Relaxed structures: Ta2Rh2In

In Ta2Rh2In, a fraction x of the Ta atoms was replaced by Nb. Every composition used one cell of 10 atoms with 4 of these sites, and the atoms and the lattice relaxed.

Ta2Rh2In (I4/mmm), relaxed in optPBE-vdW (VASP):
{"group": "I4/mmm", "cell": {"a": 3.169, "c": 17.335}, "sites": [["In", "2a", 0, 0, 0], ["Rh", "4e", 0, 0, 0.389], ["Ta", "4e", 0, 0, 0.1969]]}

Ta3NbRh4In2 (Amm2), relaxed in PBEsol (our DFT code):
{"group": "Amm2", "cell": {"a": 4.47, "b": 4.471, "c": 16.611}, "sites": [["In", "2a", 0, 0, 0.0005], ["In", "2b", 0.5, 0, 0.4998], ["Nb", "2a", 0, 0, 0.1975], ["Rh", "2a", 0, 0, 0.3903], ["Rh", "2a", 0, 0, 0.6096], ["Rh", "2b", 0.5, 0, 0.1106], ["Rh", "2b", 0.5, 0, 0.889], ["Ta", "2a", 0, 0, 0.8036], ["Ta", "2b", 0.5, 0, 0.3036], ["Ta", "2b", 0.5, 0, 0.6957]]}

Ta3NbRh4In2 (Amm2), relaxed in optPBE-vdW (VASP):
{"group": "Amm2", "cell": {"a": 4.506, "b": 4.507, "c": 17.145}, "sites": [["In", "2a", 0, 0, 0.0006], ["In", "2b", 0.5, 0, 0.4998], ["Nb", "2a", 0, 0, 0.198], ["Rh", "2a", 0, 0, 0.3888], ["Rh", "2a", 0, 0, 0.6109], ["Rh", "2b", 0.5, 0, 0.1116], ["Rh", "2b", 0.5, 0, 0.8879], ["Ta", "2a", 0, 0, 0.8032], ["Ta", "2b", 0.5, 0, 0.3032], ["Ta", "2b", 0.5, 0, 0.6962]]}

TaNbRh2In (Cmcm), relaxed in PBEsol (our DFT code):
{"group": "Cmcm", "cell": {"a": 4.507, "b": 16.312, "c": 4.507}, "sites": [["In", "4c", 0, 0.2492, 0.75], ["Nb", "4c", 0, 0.0527, 0.75], ["Rh", "4c", 0, 0.1405, 0.25], ["Rh", "4c", 0, 0.3603, 0.25], ["Ta", "4c", 0, 0.4453, 0.75]]}

TaNbRh2In (Cmcm), relaxed in optPBE-vdW (VASP):
{"group": "Cmcm", "cell": {"a": 4.541, "b": 16.867, "c": 4.542}, "sites": [["In", "4c", 0, 0.2492, 0.75], ["Nb", "4c", 0, 0.0522, 0.75], ["Rh", "4c", 0, 0.1387, 0.25], ["Rh", "4c", 0, 0.362, 0.25], ["Ta", "4c", 0, 0.4459, 0.75]]}

TaNbRh2In (Cmcm), relaxed in HSE06 (our DFT code):
{"group": "Cmcm", "cell": {"a": 4.401, "b": 17.37, "c": 4.401}, "sites": [["In", "4c", 0, 0.2508, 0.75], ["Nb", "4c", 0, 0.4471, 0.75], ["Rh", "4c", 0, 0.1393, 0.25], ["Rh", "4c", 0, 0.3607, 0.25], ["Ta", "4c", 0, 0.0548, 0.75]]}

TaNb3Rh4In2 (Amm2), relaxed in PBEsol (our DFT code):
{"group": "Amm2", "cell": {"a": 4.528, "b": 4.53, "c": 16.123}, "sites": [["In", "2a", 0, 0, 0.0006], ["In", "2b", 0.5, 0, 0.4997], ["Nb", "2a", 0, 0, 0.1961], ["Nb", "2b", 0.5, 0, 0.3027], ["Nb", "2b", 0.5, 0, 0.6962], ["Rh", "2a", 0, 0, 0.3897], ["Rh", "2a", 0, 0, 0.6108], ["Rh", "2b", 0.5, 0, 0.1081], ["Rh", "2b", 0.5, 0, 0.8914], ["Ta", "2a", 0, 0, 0.8047]]}

TaNb3Rh4In2 (Amm2), relaxed in optPBE-vdW (VASP):
{"group": "Amm2", "cell": {"a": 4.573, "b": 4.575, "c": 16.594}, "sites": [["In", "2a", 0, 0, 0.0006], ["In", "2b", 0.5, 0, 0.4997], ["Nb", "2a", 0, 0, 0.1966], ["Nb", "2b", 0.5, 0, 0.3023], ["Nb", "2b", 0.5, 0, 0.6966], ["Rh", "2a", 0, 0, 0.3881], ["Rh", "2a", 0, 0, 0.6124], ["Rh", "2b", 0.5, 0, 0.1103], ["Rh", "2b", 0.5, 0, 0.8892], ["Ta", "2a", 0, 0, 0.8043]]}

Nb2Rh2In (started in I4/mmm), relaxed in PBEsol (our DFT code):
{"group": "Fmmm", "cell": {"a": 4.546, "b": 4.547, "c": 15.968}, "sites": [["In", "4a", 0, 0, 0], ["Nb", "8i", 0, 0, 0.1962], ["Rh", "8i", 0, 0, 0.3911]]}

Nb2Rh2In (started in I4/mmm), relaxed in optPBE-vdW (VASP):
{"group": "Fmmm", "cell": {"a": 4.592, "b": 4.593, "c": 16.433}, "sites": [["In", "4a", 0, 0, 0], ["Nb", "8i", 0, 0, 0.1966], ["Rh", "8i", 0, 0, 0.3888]]}
